Relaxed crystal structures

K3V5O14 (P31m), relaxed in r2SCAN:
{"group": "P31m", "cell": {"a": 8.645, "c": 5.061}, "sites": [["K", "3c", 0.6089, 0, 0], ["V", "3c", 0.2289, 0, 0.4796], ["V", "2b", "1/3", "2/3", 0.4678], ["O", "3c", 0.2492, 0, 0.7934], ["O", "2b", "1/3", "2/3", 0.7895], ["O", "3c", 0.8315, 0, 0.4107], ["O", "6d", 0.4613, 0.1685, 0.3499]]}

K3V3O6(AsO4)2 (P31m), relaxed in r2SCAN:
{"group": "P31m", "cell": {"a": 8.486, "c": 5.282}, "sites": [["K", "3c", 0.601, 0, 0], ["V", "3c", 0.2339, 0, 0.4787], ["As", "2b", "1/3", "2/3", 0.4768], ["O", "3c", 0.2595, 0, 0.7772], ["O", "2b", "1/3", "2/3", 0.7875], ["O", "3c", 0.8293, 0, 0.4185], ["O", "6d", 0.4693, 0.1719, 0.3408]]}

NaAlV2O7 (P21/c), relaxed in r2SCAN:
{"group": "P2_1/c", "cell": {"a": 7.746, "b": 9.857, "c": 8.495, "beta": 112.13}, "sites": [["Na", "4e", 0.0981, 0.2856, 0.0809], ["Al", "4e", 0.2341, 0.6048, 0.7578], ["V", "4e", 0.4597, 0.634, 0.2007], ["V", "4e", 0.1475, 0.5769, 0.3269], ["O", "4e", 0.3629, 0.528, 0.32], ["O", "4e", 0.144, 0.5996, 0.5211], ["O", "4e", 0.9858, 0.4618, 0.2189], ["O", "4e", 0.0914, 0.7258, 0.2201], ["O", "4e", 0.4527, 0.7956, 0.2637], ["O", "4e", 0.6807, 0.5784, 0.246], ["O", "4e", 0.331, 0.6181, 0.9931]]}

Mg6V4As2O21 (C2/m), relaxed in r2SCAN:
{"group": "C2/m", "cell": {"a": 6.468, "b": 8.57, "c": 14.636, "beta": 102.92}, "sites": [["Mg", "8j", -0.0012, 0.3128, 0.1638], ["Mg", "4h", 0, 0.3143, 0.5], ["V", "4i", 0.2419, 0, 0.2978], ["V", "4i", 0.7572, 0, 0.3656], ["As", "4i", 0.2364, 0, 0.9668], ["O", "2a", 0, 0, 0], ["O", "4i", -0.0005, 0, 0.3316], ["O", "4i", 0.4165, 0, 0.4069], ["O", "4i", 0.583, 0, 0.2565], ["O", "4i", 0.403, 0, 0.073], ["O", "8j", 0.2312, 0.1651, 0.2334], ["O", "8j", 0.7687, 0.1651, 0.4301], ["O", "8j", 0.2344, 0.1636, 0.9043]]}

Mg2As2O7 (C2), no spin, relaxed in r2SCAN:
{"group": "C2", "cell": {"a": 6.569, "b": 8.532, "c": 4.77, "beta": 103.61}, "sites": [["Mg", "2b", 0, 0.31, 0.5], ["Mg", "2b", 0, 0.6873, 0.5], ["As", "4c", 0.2311, 0.0053, 0.9019], ["O", "2a", 0, 0.0442, 0], ["O", "4c", 0.4003, -0.0024, 0.2258], ["O", "4c", 0.2419, 0.1658, 0.7029], ["O", "4c", 0.2207, 0.8396, 0.7153]]}

Mg6V4As2O21 (C2), relaxed in r2SCAN:
{"group": "C2", "cell": {"a": 6.471, "b": 8.57, "c": 14.631, "beta": 103.02}, "sites": [["Mg", "4c", 0.996, 0.312, 0.1632], ["Mg", "4c", 0.9985, 0.686, 0.1642], ["Mg", "2b", 0, 0.3157, 0.5], ["Mg", "2b", 0, 0.6869, 0.5], ["V", "4c", 0.2415, 0.0011, 0.2976], ["V", "4c", 0.7574, 0.0014, 0.3655], ["As", "4c", 0.2327, 0.0056, 0.9671], ["O", "2a", 0, 0.0479, 0], ["O", "4c", 0.9989, 0.003, 0.3312], ["O", "4c", 0.4155, 0.0018, 0.4069], ["O", "4c", 0.5818, -0.0006, 0.2565], ["O", "4c", 0.3996, 0.9965, 0.0732], ["O", "4c", 0.2291, 0.1647, 0.2308], ["O", "4c", 0.2316, 0.8342, 0.2357], ["O", "4c", 0.7681, 0.1663, 0.4303], ["O", "4c", 0.7691, 0.8363, 0.4299], ["O", "4c", 0.2462, 0.1663, 0.9035], ["O", "4c", 0.2188, 0.8414, 0.9051]]}

Mg4V3O10(AsO4) (Cm), relaxed in r2SCAN:
{"group": "Cm", "cell": {"a": 6.447, "b": 8.582, "c": 9.787, "beta": 102.89}, "sites": [["Mg", "4b", 0, 0.3137, 0.251], ["Mg", "4b", -0.0021, 0.3132, 0.7477], ["V", "2a", 0.2479, 0, 0.948], ["V", "2a", 0.7618, 0, 0.0497], ["V", "2a", 0.2392, 0, 0.4484], ["As", "2a", 0.7607, 0, 0.55], ["O", "2a", -0.0004, 0, -0.005], ["O", "2a", 0.4122, 0, 0.1149], ["O", "2a", 0.5776, 0, 0.8898], ["O", "4b", 0.2317, 0.1661, 0.8524], ["O", "4b", 0.7701, 0.1639, 0.1467], ["O", "2a", 0.9861, 0, 0.4872], ["O", "2a", 0.3964, 0, 0.6151], ["O", "2a", 0.5773, 0, 0.3957], ["O", "4b", 0.233, 0.1664, 0.3539], ["O", "4b", 0.7645, 0.1627, 0.6448]]}
